Relaxed point defects in Cd4BeTe5 (P3m1)

Each is one defect in a periodic cell, named by the atoms that it adds and removes. Nearby atoms may have rearranged, and its site needn't be the most stable one. Unless it was free, the lattice is the bulk crystal's, which may come from another functional.

One Te vacancy (Be8Cd32Te39, charge +2), relaxed in r2SCAN+rVV10:
79
Lattice="8.9351 0 0 4.4676 7.738 0 0 0 37.2421" pbc="T T T"
Cd 4.406 0.097 0.245
Cd 6.644 3.949 0.181
Cd 11.182 3.989 0.269
Cd 13.359 7.732 0.307
Te 8.922 2.623 1.124
Te 4.459 2.643 1.244
Te 6.696 6.475 1.245
Te 11.096 6.524 1.273
Cd 8.967 2.514 3.987
Cd 4.507 2.51 4.095
Cd 6.739 6.372 4.098
Cd 11.204 6.38 4.12
Te 4.497 7.715 5.048
Te 2.24 3.804 5.05
Te 6.742 3.807 5.063
Te 8.954 7.692 5.088
Cd 4.414 0.089 7.908
Cd 8.883 0.094 7.874
Cd 6.66 3.948 7.885
Cd 11.11 3.949 7.874
Te 8.901 2.642 8.908
Te 4.428 2.653 8.896
Te 6.656 6.51 8.892
Te 11.136 6.508 8.889
Cd 4.499 2.522 11.693
Cd 8.969 2.518 11.706
Cd 6.732 6.388 11.69
Cd 11.199 6.39 11.687
Te 2.254 3.836 12.728
Te 6.72 3.833 12.728
Te 4.484 7.697 12.729
Te 8.952 7.703 12.724
Cd 4.431 0.07 15.499
Cd 8.9 0.068 15.501
Cd 6.666 3.938 15.501
Cd 11.134 3.94 15.501
Te 4.445 2.629 16.574
Te 8.913 2.627 16.57
Te 6.678 6.497 16.575
Te 11.147 6.498 16.575
Be 4.476 2.576 18.983
Be 8.943 2.58 18.98
Be 6.713 6.451 18.984
Be 11.173 6.452 18.985
Te 2.247 3.853 19.662
Te 6.722 3.853 19.66
Te 4.485 7.731 19.663
Te 8.951 7.724 19.659
Cd 4.438 0.044 22.412
Cd 8.908 0.064 22.42
Cd 6.685 3.908 22.413
Cd 11.136 3.909 22.416
Te 4.457 2.606 23.534
Te 6.684 6.47 23.534
Te 11.157 6.473 23.533
Te 8.923 2.612 23.598
Be 4.489 2.534 25.913
Be 6.741 6.421 25.913
Be 11.16 6.437 25.912
Be 8.945 2.569 25.987
Te 4.488 7.708 26.644
Te 8.956 7.7 26.615
Te 2.255 3.832 26.658
Te 6.719 3.836 26.687
Cd 4.464 7.32 29.342
Cd 4.446 0.023 29.353
Cd 2.609 4.083 29.361
Cd 6.287 4.108 29.391
Te 4.448 2.489 30.709
Te 6.759 6.515 30.703
Te 11.094 6.494 30.66
Cd 11.05 6.435 33.475
Cd 4.546 2.527 33.579
Cd 6.769 6.348 33.555
Cd 9.139 2.333 34.447
Te 6.799 3.787 34.555
Te 2.384 3.939 34.622
Te 8.904 7.733 34.61
Te 4.437 7.392 34.662

One Te vacancy (Be8Cd32Te39, charge -2), relaxed in r2SCAN+rVV10:
79
Lattice="8.9351 0 0 4.4676 7.738 0 0 0 37.2421" pbc="T T T"
Cd 4.417 7.633 0.157
Cd 8.874 7.689 0.243
Cd 6.696 3.742 0.454
Cd 10.978 3.819 0.489
Te 4.374 2.493 1.32
Te 6.667 6.37 1.271
Te 11.124 6.438 1.33
Te 8.867 2.318 1.534
Cd 12.335 6.307 4.074
Cd 6.156 6.483 4.238
Cd 4.372 2.28 4.292
Cd 8.988 1.985 4.648
Te 6.697 3.717 4.942
Te 11.098 3.891 4.95
Te 8.843 7.322 4.917
Cd 0.266 0.373 6.839
Cd 4.423 0.151 7.65
Cd 6.659 3.989 7.724
Cd 10.988 4.224 7.744
Te 11.37 6.877 8.585
Te 6.577 6.633 8.662
Te 8.899 2.635 8.793
Te 4.339 2.742 8.759
Cd 11.253 6.554 11.331
Cd 6.646 6.523 11.42
Cd 4.497 2.584 11.509
Cd 8.974 2.703 11.526
Te 4.47 0.001 12.585
Te 6.687 3.982 12.638
Te 11.215 4.027 12.615
Te 8.932 0.13 12.662
Cd 4.436 0.126 15.353
Cd 8.904 0.155 15.42
Cd 6.641 4.025 15.401
Cd 11.139 4.042 15.378
Te 4.434 2.678 16.536
Te 8.916 2.726 16.541
Te 6.688 6.576 16.558
Te 11.149 6.582 16.56
Be 4.471 2.631 18.961
Be 8.944 2.657 18.962
Be 6.708 6.514 18.976
Be 11.176 6.515 18.978
Te 4.482 0.038 19.698
Te 8.951 0.044 19.692
Te 6.714 3.908 19.69
Te 11.186 3.909 19.692
Cd 4.454 0.032 22.513
Cd 8.923 0.032 22.507
Cd 6.689 3.9 22.504
Cd 11.156 3.901 22.508
Te 4.469 2.592 23.629
Te 8.935 2.59 23.631
Te 6.701 6.458 23.632
Te 11.17 6.46 23.633
Be 4.493 2.537 26.086
Be 8.96 2.535 26.089
Be 6.728 6.408 26.089
Be 11.197 6.41 26.091
Te 2.268 3.809 26.784
Te 6.734 3.808 26.785
Te 4.502 7.677 26.797
Te 8.969 7.681 26.796
Cd 6.675 3.869 29.642
Cd 11.159 3.865 29.641
Cd 8.909 7.736 29.665
Cd 13.382 7.723 29.666
Te 4.462 2.558 30.741
Te 8.928 2.559 30.704
Te 6.694 6.413 30.74
Te 11.155 6.413 30.729
Cd 4.485 2.46 33.622
Cd 8.966 2.483 33.571
Cd 6.744 6.243 33.627
Cd 11.193 6.238 33.612
Te 4.486 7.625 34.547
Te 8.959 7.611 34.598
Te 2.235 3.718 34.734
Te 6.722 3.708 34.724

One Te vacancy (Be8Cd32Te39, charge -1, atomic moments summing to 0.5 μB), relaxed in r2SCAN+rVV10:
79
Lattice="8.9351 0 0 4.4676 7.738 0 0 0 37.2421" pbc="T T T"
Cd 13.355 7.701 0.146
Cd 8.954 7.724 0.336
Cd 6.758 3.775 0.371
Cd 11.046 3.922 0.451
Te 4.43 2.569 1.296
Te 6.672 6.398 1.274
Te 8.936 2.396 1.52
Te 11.218 6.496 1.481
Cd 6.456 6.334 4.138
Cd 4.274 2.385 4.172
Cd 12.123 6.606 4.347
Cd 8.947 2.069 4.488
Te 11.05 3.979 4.917
Te 8.953 7.473 4.94
Te 6.612 3.69 5.039
Cd 8.866 0.259 6.744
Cd 4.36 0.175 7.708
Cd 10.936 4.134 7.721
Cd 6.589 4.063 7.835
Te 6.46 6.72 8.612
Te 11.258 6.777 8.586
Te 8.812 2.543 8.665
Te 4.291 2.753 8.78
Cd 8.983 2.58 11.445
Cd 6.66 6.496 11.395
Cd 11.264 6.504 11.37
Cd 4.495 2.559 11.544
Te 6.729 3.939 12.56
Te 11.18 3.955 12.572
Te 8.943 7.705 12.554
Te 8.947 0.063 12.651
Cd 4.434 0.093 15.351
Cd 8.898 0.13 15.437
Cd 6.671 3.994 15.353
Cd 11.148 3.994 15.364
Te 4.458 2.657 16.49
Te 8.922 2.7 16.523
Te 6.686 6.538 16.522
Te 11.145 6.537 16.529
Be 4.48 2.619 18.939
Be 8.948 2.635 18.961
Be 6.716 6.49 18.962
Be 11.177 6.49 18.968
Te 0.021 0.026 19.681
Te 4.487 0.023 19.683
Te 2.258 3.892 19.68
Te 6.718 3.892 19.678
Cd 4.458 0.026 22.51
Cd 8.926 0.029 22.508
Cd 6.691 3.896 22.506
Cd 11.162 3.895 22.509
Te 4.473 2.585 23.636
Te 8.939 2.587 23.637
Te 6.705 6.454 23.638
Te 11.174 6.454 23.637
Be 4.498 2.537 26.095
Be 8.964 2.534 26.097
Be 6.73 6.407 26.098
Be 11.2 6.408 26.098
Te 2.275 3.806 26.803
Te 6.737 3.805 26.809
Te 4.507 7.675 26.814
Te 8.973 7.679 26.813
Cd 4.45 0.008 29.667
Cd 2.239 3.856 29.651
Cd 6.675 3.865 29.662
Cd 13.396 7.731 29.671
Te 8.939 2.563 30.738
Te 11.165 6.414 30.743
Te 4.47 2.554 30.802
Te 6.709 6.417 30.771
Cd 9.019 2.491 33.579
Cd 6.772 6.27 33.625
Cd 11.201 6.261 33.587
Cd 4.511 2.43 33.664
Te 4.499 7.632 34.577
Te 6.758 3.723 34.726
Te 8.984 7.595 34.708
Te 2.272 3.753 34.769

One Cd vacancy (Be8Cd31Te40, charge -2), relaxed in r2SCAN+rVV10:
79
Lattice="8.9351 0 0 4.4676 7.738 0 0 0 37.2421" pbc="T T T"
Cd 4.468 0.023 0.256
Cd 6.83 3.967 0.285
Cd 10.788 4.102 0.383
Te 8.855 2.157 0.96
Te 4.376 2.728 1.038
Te 6.539 6.612 1.02
Te 11.423 6.746 0.983
Cd 8.979 2.435 3.697
Cd 6.805 6.327 3.722
Cd 11.219 6.393 3.698
Cd 4.517 2.499 3.779
Te 2.233 3.829 4.885
Te 6.759 3.79 4.931
Te 8.978 7.683 4.939
Te 4.53 7.637 4.952
Cd 11.087 3.988 7.631
Cd 4.407 0.117 7.685
Cd 8.867 0.112 7.675
Cd 6.642 3.986 7.673
Te 4.412 2.678 8.812
Te 8.894 2.663 8.828
Te 6.659 6.533 8.833
Te 11.123 6.523 8.828
Cd 4.514 2.515 11.569
Cd 8.987 2.507 11.585
Cd 6.759 6.374 11.588
Cd 11.217 6.374 11.586
Te 2.265 3.826 12.723
Te 6.731 3.823 12.718
Te 4.5 7.693 12.718
Te 8.969 7.706 12.716
Cd 4.435 0.076 15.494
Cd 8.903 0.073 15.495
Cd 6.666 3.942 15.496
Cd 11.135 3.942 15.5
Te 4.448 2.631 16.612
Te 8.915 2.629 16.61
Te 6.685 6.5 16.608
Te 11.15 6.501 16.61
Be 8.942 2.588 19.05
Be 6.709 6.457 19.049
Be 11.176 6.457 19.05
Be 4.475 2.588 19.051
Te 2.249 3.864 19.746
Te 6.717 3.864 19.745
Te 4.483 7.733 19.747
Te 8.951 7.733 19.746
Cd 4.446 0.03 22.58
Cd 8.914 0.03 22.582
Cd 6.68 3.899 22.58
Cd 11.148 3.899 22.58
Te 4.458 2.59 23.653
Te 8.926 2.591 23.655
Te 6.693 6.459 23.655
Te 11.158 6.459 23.655
Be 4.485 2.548 26.132
Be 8.952 2.548 26.134
Be 6.718 6.418 26.135
Be 11.187 6.419 26.135
Te 2.264 3.818 26.811
Te 6.726 3.817 26.812
Te 4.495 7.688 26.801
Te 8.963 7.695 26.814
Cd 4.45 0.046 29.705
Cd 8.917 0.011 29.689
Cd 6.667 3.869 29.701
Cd 11.163 3.874 29.7
Te 8.927 2.572 30.716
Te 6.698 6.441 30.706
Te 11.157 6.443 30.713
Te 4.459 2.583 30.792
Cd 8.999 2.398 33.621
Cd 6.63 6.423 33.602
Cd 11.309 6.394 33.612
Cd 4.5 2.507 33.745
Te 6.776 3.837 34.596
Te 8.96 7.622 34.579
Te 2.225 3.832 34.658
Te 4.492 7.673 34.8

One interstitial Te atom (Be8Cd32Te41, charge -2), loosely relaxed in r2SCAN+rVV10:
81
Lattice="8.9351 0 0 4.4676 7.738 0 0 0 37.2421" pbc="T T T"
Cd 4.454 0.09 0.096
Cd 6.549 3.933 0.087
Cd 11.21 3.961 0.094
Cd 8.883 0.026 0.152
Te 8.896 2.671 0.919
Te 6.699 6.486 1.114
Te 11.122 6.488 1.182
Te 4.421 2.593 1.266
Cd 8.833 2.704 3.723
Cd 6.588 6.33 3.981
Cd 11.178 6.359 4.112
Cd 4.538 2.457 4.215
Te 8.899 0.16 4.774
Te 11.088 3.756 4.977
Te 8.853 7.584 5.129
Te 6.723 3.849 5.151
Cd 5.361 7.55 7.535
Cd 10.273 3.978 7.783
Cd 5.715 4.893 7.851
Cd 9.258 7.406 7.97
Te 11.776 6.123 8.743
Te 8.431 2.056 8.92
Te 2.585 1.765 9.027
Te 5.506 2.228 9.037
Te 7.904 5.648 9.674
Cd 10.438 5.91 11.233
Cd 6.587 7.562 11.231
Cd 8.77 2.393 11.827
Cd 5.05 2.431 11.933
Te 2.336 3.593 12.623
Te 13.073 7.383 12.559
Te 6.9 4.301 12.847
Te 8.892 7.649 12.963
Cd 11.014 4.006 15.338
Cd 4.489 7.715 15.277
Cd 6.711 3.842 15.51
Cd 4.384 0.184 15.691
Te 8.946 2.502 16.589
Te 4.379 2.778 16.648
Te 6.657 6.449 16.645
Te 11.156 6.522 16.589
Be 8.942 2.533 18.988
Be 4.462 2.63 19.026
Be 11.166 6.43 18.985
Be 6.672 6.465 19.025
Te 4.466 0.008 19.716
Te 6.717 3.859 19.725
Te 11.154 3.864 19.734
Te 4.456 7.717 19.745
Cd 4.424 0.07 22.489
Cd 8.887 0.06 22.516
Cd 6.665 3.927 22.497
Cd 11.119 3.937 22.505
Te 4.438 2.626 23.625
Te 8.907 2.62 23.632
Te 6.676 6.489 23.622
Te 11.133 6.493 23.631
Be 4.467 2.573 26.047
Be 6.703 6.441 26.044
Be 8.936 2.573 26.052
Be 11.166 6.44 26.051
Te 6.712 3.85 26.749
Te 8.943 7.716 26.743
Te 2.239 3.849 26.751
Te 4.477 7.719 26.75
Cd 4.417 0.058 29.553
Cd 8.889 0.081 29.562
Cd 6.662 3.941 29.562
Cd 11.105 3.936 29.564
Te 4.432 2.623 30.603
Te 6.665 6.498 30.637
Te 11.136 6.498 30.631
Te 8.897 2.627 30.665
Cd 4.485 2.516 33.413
Cd 11.189 6.392 33.449
Cd 8.967 2.489 33.499
Cd 6.727 6.374 33.461
Te 2.261 3.833 34.49
Te 6.696 3.812 34.485
Te 4.479 7.666 34.524
Te 8.944 7.709 34.494

One interstitial Te atom (Be8Cd32Te41, charge -1, atomic moments summing to 0.5 μB), relaxed in r2SCAN+rVV10:
81
Lattice="8.9351 0 0 4.4676 7.738 0 0 0 37.2421" pbc="T T T"
Cd 6.536 3.93 0.042
Cd 8.872 0.05 0.111
Cd 4.429 0.111 0.091
Cd 11.11 3.962 0.13
Te 8.826 2.655 1.037
Te 6.675 6.485 1.099
Te 11.109 6.515 1.181
Te 4.389 2.627 1.25
Cd 8.73 2.665 3.84
Cd 6.616 6.344 3.912
Cd 11.117 6.376 4.047
Cd 4.538 2.531 4.129
Te 8.888 0.086 4.839
Te 11.045 3.768 4.927
Te 8.838 7.66 5.08
Te 6.644 3.934 5.256
Cd 5.195 7.67 7.581
Cd 10.305 3.907 7.674
Cd 9.17 7.437 7.872
Cd 5.62 4.861 7.977
Te 11.774 6.088 8.646
Te 2.56 1.751 9.044
Te 8.402 2.131 8.957
Te 5.49 2.176 9.061
Te 7.883 5.641 9.568
Cd 6.606 7.481 11.223
Cd 10.793 6.057 11.328
Cd 8.796 2.499 11.849
Cd 5.06 2.441 11.981
Te 2.371 3.612 12.607
Te 13.135 7.511 12.594
Te 6.892 4.347 12.833
Te 8.936 7.606 12.878
Cd 11.082 3.933 15.363
Cd 4.481 7.714 15.366
Cd 6.713 3.854 15.513
Cd 4.437 0.086 15.647
Te 8.952 2.519 16.572
Te 4.42 2.683 16.609
Te 6.679 6.444 16.628
Te 11.181 6.455 16.584
Be 8.951 2.53 18.996
Be 4.476 2.588 19.019
Be 11.18 6.409 19.005
Be 6.691 6.452 19.031
Te 2.24 3.836 19.725
Te 6.725 3.84 19.715
Te 4.472 7.704 19.737
Te 8.952 7.716 19.714
Cd 4.437 0.054 22.505
Cd 8.9 0.052 22.525
Cd 6.673 3.917 22.504
Cd 11.134 3.92 22.514
Te 4.45 2.614 23.619
Te 8.915 2.613 23.626
Te 6.685 6.479 23.617
Te 11.146 6.479 23.624
Be 6.709 6.436 26.049
Be 4.475 2.568 26.051
Be 8.941 2.569 26.056
Be 11.173 6.435 26.054
Te 2.247 3.844 26.747
Te 4.481 7.713 26.749
Te 8.95 7.712 26.745
Te 6.716 3.846 26.751
Cd 4.424 0.066 29.555
Cd 8.888 0.074 29.561
Cd 6.657 3.945 29.565
Cd 11.109 3.942 29.557
Te 4.427 2.629 30.621
Te 6.67 6.503 30.642
Te 11.137 6.497 30.645
Te 8.899 2.627 30.656
Cd 4.473 2.514 33.423
Cd 8.97 2.497 33.47
Cd 6.726 6.386 33.454
Cd 11.185 6.369 33.455
Te 2.248 3.821 34.54
Te 6.697 3.816 34.477
Te 4.47 7.678 34.523
Te 8.946 7.707 34.512

One interstitial Cd atom (Be8Cd33Te40, charge +2), relaxed in r2SCAN+rVV10:
81
Lattice="8.9351 0 0 4.4676 7.738 0 0 0 37.2421" pbc="T T T"
Cd 2.387 3.877 0.099
Cd 4.412 0.066 0.175
Cd 6.622 3.997 0.203
Cd 8.73 0.252 0.767
Te 8.972 2.902 1.23
Te 11.043 6.388 1.22
Te 6.613 6.568 1.162
Te 4.513 2.578 1.263
Cd 6.734 6.422 4.014
Cd 4.534 2.502 4.127
Cd 8.982 2.603 4.094
Cd 11.189 6.364 4.094
Te 0.013 0.004 4.999
Te 2.296 3.824 5.11
Te 6.724 3.886 5.069
Te 8.952 7.678 5.088
Cd 8.892 0.102 7.838
Cd 4.411 0.119 7.922
Cd 6.65 3.99 7.906
Cd 11.098 3.99 7.942
Te 8.882 2.645 8.897
Te 4.428 2.681 8.911
Te 6.653 6.547 8.909
Te 11.142 6.561 8.901
Cd 4.507 2.53 11.715
Cd 8.967 2.525 11.704
Cd 6.731 6.404 11.716
Cd 11.217 6.402 11.708
Te 2.254 3.841 12.727
Te 6.727 3.845 12.734
Te 4.492 7.716 12.749
Te 8.961 7.707 12.729
Cd 4.448 0.055 15.513
Cd 8.908 0.068 15.531
Cd 6.68 3.934 15.518
Cd 11.152 3.928 15.509
Te 4.461 2.616 16.576
Te 8.929 2.628 16.585
Te 6.69 6.492 16.583
Te 11.16 6.484 16.586
Be 4.488 2.576 18.994
Be 8.956 2.575 19.002
Be 6.722 6.445 19
Be 11.188 6.441 19.003
Te 2.268 3.846 19.674
Te 6.728 3.85 19.674
Te 4.496 7.717 19.684
Te 8.963 7.719 19.678
Cd 4.448 0.023 22.436
Cd 8.918 0.024 22.448
Cd 2.249 3.881 22.431
Cd 6.686 3.892 22.433
Te 8.946 2.6 23.539
Te 11.159 6.438 23.546
Te 4.483 2.574 23.576
Te 6.708 6.443 23.567
Be 8.986 2.564 25.923
Be 11.173 6.366 25.932
Be 4.516 2.534 25.963
Be 6.808 6.365 25.955
Te 4.526 7.678 26.535
Te 2.282 3.804 26.675
Te 6.77 3.802 26.686
Te 8.995 7.648 26.688
Cd 8.721 0.207 29.17
Cd 4.454 0.056 29.445
Cd 2.322 3.844 29.434
Cd 6.65 3.855 29.444
Te 4.497 2.556 30.618
Te 6.72 6.425 30.625
Te 8.972 2.667 30.734
Te 11.155 6.405 30.67
Cd 4.547 7.724 31.97
Cd 4.501 2.526 33.38
Cd 6.971 6.247 33.521
Cd 11.169 6.377 33.611
Cd 8.96 2.51 33.725
Te 2.306 3.804 34.53
Te 4.532 0.038 34.573
Te 6.674 3.756 34.603
Te 4.587 7.591 34.751

Cd in place of one Te atom (Be8Cd33Te39, charge +2), relaxed in r2SCAN+rVV10:
80
Lattice="8.9351 0 0 4.4676 7.738 0 0 0 37.2421" pbc="T T T"
Cd 8.893 0.02 0.194
Cd 4.42 0.077 0.242
Cd 6.684 3.922 0.157
Cd 11.143 3.957 0.191
Te 8.927 2.599 1.133
Te 4.454 2.651 1.173
Te 6.675 6.468 1.178
Te 11.131 6.498 1.205
Cd 4.509 2.519 4.03
Cd 8.979 2.496 3.997
Cd 6.737 6.366 4.034
Cd 11.205 6.377 4.054
Te 2.253 3.811 5.029
Te 6.741 3.807 5.027
Te 4.497 7.688 5.033
Te 8.954 7.695 5.025
Cd 4.417 0.08 7.852
Cd 8.886 0.084 7.861
Cd 6.654 3.947 7.856
Cd 11.12 3.946 7.857
Te 4.434 2.636 8.884
Te 8.901 2.64 8.891
Te 6.666 6.505 8.884
Te 11.132 6.507 8.881
Cd 4.505 2.516 11.691
Cd 8.973 2.517 11.697
Cd 6.739 6.384 11.69
Cd 11.203 6.388 11.689
Te 2.258 3.832 12.729
Te 6.724 3.83 12.732
Te 4.49 7.697 12.729
Te 8.957 7.699 12.731
Cd 4.431 0.075 15.51
Cd 8.897 0.073 15.507
Cd 6.666 3.943 15.51
Cd 11.132 3.943 15.507
Te 4.445 2.633 16.59
Te 8.913 2.631 16.588
Te 6.678 6.502 16.59
Te 11.145 6.501 16.591
Be 4.476 2.58 19.009
Be 8.944 2.582 19.008
Be 6.712 6.455 19.009
Be 11.175 6.453 19.01
Te 2.25 3.855 19.699
Te 6.72 3.857 19.698
Te 4.486 7.732 19.702
Te 8.953 7.724 19.701
Cd 4.436 0.045 22.464
Cd 8.901 0.073 22.461
Cd 6.67 3.921 22.456
Cd 11.139 3.919 22.458
Te 4.451 2.612 23.588
Te 8.915 2.626 23.614
Te 6.672 6.479 23.587
Te 11.158 6.479 23.588
Be 4.478 2.549 25.974
Be 8.933 2.583 26.009
Be 6.733 6.436 25.975
Be 11.146 6.449 25.979
Te 0.011 0.01 26.697
Te 2.23 3.836 26.71
Te 6.715 3.843 26.733
Te 8.944 7.71 26.663
Cd 2.452 3.941 29.438
Cd 4.493 7.53 29.419
Cd 8.952 7.717 29.399
Cd 6.453 3.998 29.473
Te 11.156 6.452 30.628
Te 4.463 2.472 30.719
Te 6.758 6.494 30.698
Cd 8.847 2.688 30.87
Cd 11.078 6.419 33.418
Cd 6.783 6.367 33.528
Cd 4.534 2.478 33.579
Cd 9.088 2.387 34.025
Te 6.776 3.798 34.513
Te 2.344 3.905 34.54
Te 4.451 7.485 34.551
Te 8.937 7.689 34.616

Cd in place of one Te atom (Be8Cd33Te39, charge -2), relaxed in r2SCAN+rVV10:
80
Lattice="8.9351 0 0 4.4676 7.738 0 0 0 37.2421" pbc="T T T"
Cd 8.91 0.015 0.117
Cd 4.749 0.113 0.106
Cd 6.565 3.803 0.142
Cd 11.151 4.152 0.274
Te 6.856 6.479 0.761
Te 8.932 2.638 1.036
Te 4.365 2.591 1.282
Te 11.264 6.613 1.488
Cd 6.246 6.396 3.483
Cd 9.05 2.452 3.889
Cd 4.46 2.402 4.294
Te 6.781 3.853 4.912
Te 11.253 4.172 4.933
Cd 3.891 6.476 4.852
Te 8.695 7.437 5.02
Cd 1.421 0.752 5.427
Cd 13.084 7.549 7.447
Cd 10.912 3.813 7.675
Cd 6.684 3.929 7.715
Cd 8.624 7.733 7.831
Te 8.765 2.371 8.827
Te 4.352 2.628 8.787
Te 10.905 6.383 8.881
Te 6.429 6.411 8.972
Cd 4.381 2.445 11.536
Cd 8.864 2.455 11.564
Cd 11.168 6.332 11.61
Cd 6.756 6.208 11.686
Te 11.088 3.763 12.72
Te 4.472 7.626 12.721
Te 6.607 3.667 12.796
Te 8.912 7.658 12.753
Cd 8.823 0.041 15.459
Cd 4.378 0.068 15.497
Cd 6.599 3.918 15.535
Cd 11.061 3.912 15.472
Te 4.37 2.614 16.638
Te 8.857 2.59 16.622
Te 6.621 6.49 16.618
Te 11.087 6.466 16.617
Be 4.423 2.568 19.045
Be 8.9 2.56 19.032
Be 6.667 6.437 19.027
Be 11.135 6.432 19.028
Te 6.678 3.847 19.737
Te 11.142 3.847 19.748
Te 8.915 7.716 19.74
Te 13.38 7.713 19.737
Cd 4.431 0.06 22.534
Cd 8.903 0.053 22.53
Cd 6.665 3.924 22.532
Cd 11.127 3.931 22.543
Te 4.443 2.62 23.628
Te 8.909 2.612 23.628
Te 6.68 6.485 23.626
Te 11.147 6.493 23.631
Be 4.474 2.573 26.071
Be 8.944 2.573 26.069
Be 6.709 6.445 26.069
Be 11.176 6.445 26.073
Te 2.249 3.848 26.74
Te 6.722 3.851 26.756
Te 4.492 7.718 26.758
Te 8.948 7.718 26.754
Cd 4.424 0.05 29.595
Cd 8.945 0.065 29.6
Cd 11.138 3.927 29.573
Cd 6.699 3.952 29.595
Te 4.46 2.627 30.598
Te 11.167 6.492 30.598
Te 8.934 2.624 30.654
Te 6.697 6.486 30.698
Cd 4.458 2.569 33.429
Cd 11.226 6.388 33.433
Cd 9.036 2.526 33.517
Cd 6.8 6.352 33.589
Te 4.555 0.019 34.47
Te 6.724 3.757 34.493
Te 4.512 7.685 34.477
Te 2.28 3.883 34.588

Cd in place of one Te atom (Be8Cd33Te39, charge +1, atomic moments summing to 0.4 μB), relaxed in r2SCAN+rVV10:
80
Lattice="8.9351 0 0 4.4676 7.738 0 0 0 37.2421" pbc="T T T"
Cd 8.908 0.024 0.144
Cd 6.688 3.908 0.09
Cd 11.142 3.947 0.128
Cd 4.425 0.07 0.153
Te 8.93 2.598 1.133
Te 4.457 2.637 1.151
Te 6.689 6.454 1.155
Te 11.137 6.494 1.177
Cd 4.513 2.512 3.983
Cd 8.976 2.502 3.969
Cd 6.745 6.367 3.985
Cd 11.211 6.372 4.003
Te 2.259 3.81 5.021
Te 6.736 3.812 5.023
Te 4.501 7.688 5.02
Te 8.961 7.692 5.02
Cd 4.415 0.087 7.834
Cd 8.885 0.088 7.834
Cd 6.653 3.952 7.838
Cd 11.116 3.951 7.836
Te 4.431 2.642 8.88
Te 8.898 2.641 8.887
Te 6.664 6.511 8.878
Te 11.131 6.51 8.874
Cd 4.503 2.524 11.684
Cd 8.972 2.519 11.691
Cd 6.737 6.389 11.681
Cd 11.2 6.393 11.678
Te 2.255 3.839 12.737
Te 6.723 3.835 12.739
Te 4.487 7.7 12.737
Te 8.954 7.706 12.737
Cd 4.434 0.072 15.528
Cd 8.901 0.072 15.528
Cd 6.667 3.942 15.53
Cd 11.135 3.941 15.529
Te 4.447 2.63 16.608
Te 8.914 2.631 16.606
Te 6.681 6.501 16.608
Te 11.147 6.5 16.607
Be 4.473 2.589 19.038
Be 8.941 2.587 19.036
Be 6.708 6.457 19.038
Be 11.175 6.457 19.037
Te 2.249 3.863 19.72
Te 6.717 3.863 19.72
Te 4.483 7.733 19.719
Te 8.95 7.731 19.719
Cd 4.441 0.046 22.508
Cd 8.905 0.052 22.505
Cd 6.675 3.921 22.508
Cd 11.145 3.919 22.508
Te 4.456 2.608 23.616
Te 8.922 2.61 23.618
Te 6.683 6.482 23.62
Te 11.157 6.479 23.619
Be 4.481 2.537 26.031
Be 8.976 2.542 26.032
Be 6.728 6.44 26.035
Be 11.181 6.436 26.036
Te 2.257 3.819 26.743
Te 6.741 3.822 26.734
Te 8.963 7.697 26.709
Te 4.501 7.722 26.773
Cd 4.488 0.017 29.482
Cd 6.497 4.034 29.479
Cd 11.105 3.954 29.527
Cd 8.892 0.053 29.579
Te 4.43 2.57 30.641
Te 11.159 6.477 30.631
Te 6.73 6.515 30.66
Cd 8.949 2.619 30.839
Cd 11.079 6.379 33.393
Cd 4.542 2.477 33.458
Cd 6.788 6.323 33.455
Cd 9.083 2.32 33.833
Te 2.325 3.847 34.513
Te 6.792 3.755 34.48
Te 4.46 7.443 34.553
Te 8.93 7.694 34.564

Cd in place of one Te atom (Be8Cd33Te39, charge -1, atomic moments summing to 0.4 μB), relaxed in r2SCAN+rVV10:
80
Lattice="8.9351 0 0 4.4676 7.738 0 0 0 37.2421" pbc="T T T"
Cd 4.688 0.033 0.135
Cd 8.822 0.01 0.091
Cd 6.616 3.866 0.123
Cd 11.148 4.17 0.212
Te 6.757 6.508 0.939
Te 8.95 2.636 1.052
Te 4.38 2.595 1.181
Te 11.242 6.581 1.538
Cd 6.515 6.146 3.682
Cd 9.045 2.543 3.858
Cd 4.342 2.407 4.042
Te 11.246 4.194 4.905
Cd 3.97 6.438 4.948
Te 6.697 3.652 4.976
Te 8.741 7.489 4.982
Cd 1.441 0.81 5.387
Cd 13.146 7.679 7.524
Cd 10.974 3.864 7.662
Cd 4.179 0.025 7.794
Cd 6.629 3.928 7.772
Te 8.805 2.479 8.821
Te 4.338 2.621 8.807
Te 10.948 6.44 8.811
Te 6.455 6.445 8.93
Cd 8.894 2.441 11.6
Cd 4.377 2.47 11.578
Cd 11.131 6.356 11.573
Cd 6.705 6.267 11.692
Te 6.626 3.704 12.737
Te 11.089 3.803 12.704
Te 4.426 7.626 12.715
Te 8.894 7.669 12.726
Cd 4.38 0.041 15.501
Cd 8.831 0.034 15.486
Cd 6.609 3.899 15.51
Cd 11.076 3.904 15.483
Te 4.383 2.597 16.605
Te 8.863 2.589 16.598
Te 6.622 6.466 16.591
Te 11.09 6.457 16.6
Be 4.42 2.559 19.033
Be 8.894 2.558 19.028
Be 6.659 6.428 19.022
Be 11.126 6.425 19.029
Te 6.671 3.839 19.723
Te 11.137 3.84 19.732
Te 8.905 7.708 19.725
Te 13.373 7.707 19.724
Cd 8.9 0.046 22.532
Cd 4.426 0.052 22.536
Cd 6.665 3.916 22.532
Cd 11.127 3.923 22.543
Te 4.442 2.613 23.628
Te 8.909 2.606 23.629
Te 6.676 6.476 23.627
Te 11.143 6.485 23.631
Be 4.469 2.57 26.075
Be 8.939 2.57 26.076
Be 6.705 6.439 26.074
Be 11.173 6.442 26.078
Te 2.246 3.847 26.753
Te 6.716 3.845 26.765
Te 4.487 7.717 26.765
Te 8.945 7.715 26.76
Cd 4.425 0.06 29.59
Cd 8.936 0.07 29.596
Cd 6.684 3.94 29.596
Cd 11.139 3.929 29.58
Te 4.453 2.625 30.641
Te 11.163 6.496 30.617
Te 8.929 2.627 30.668
Te 6.693 6.485 30.693
Cd 11.22 6.391 33.431
Cd 4.48 2.531 33.461
Cd 9.039 2.527 33.504
Cd 6.785 6.35 33.541
Te 6.735 3.771 34.516
Te 4.511 7.685 34.498
Te 9.002 7.716 34.526
Te 2.289 3.879 34.585
